Relaxed crystal structures

GdThN2 (R-3m), relaxed in r2SCAN:
{"group": "R-3m", "cell": {"a": 3.602, "c": 17.525}, "sites": [["Gd", "3a", 0, 0, 0], ["Th", "3b", 0, 0, 0.5], ["N", "6c", 0, 0, 0.2495]]}

ThNbN2 (R-3m), relaxed in r2SCAN:
{"group": "R-3m", "cell": {"a": 3.314, "c": 16.919}, "sites": [["Nb", "3a", 0, 0, 0], ["Th", "3b", 0, 0, 0.5], ["N", "6c", 0, 0, 0.2651]]}
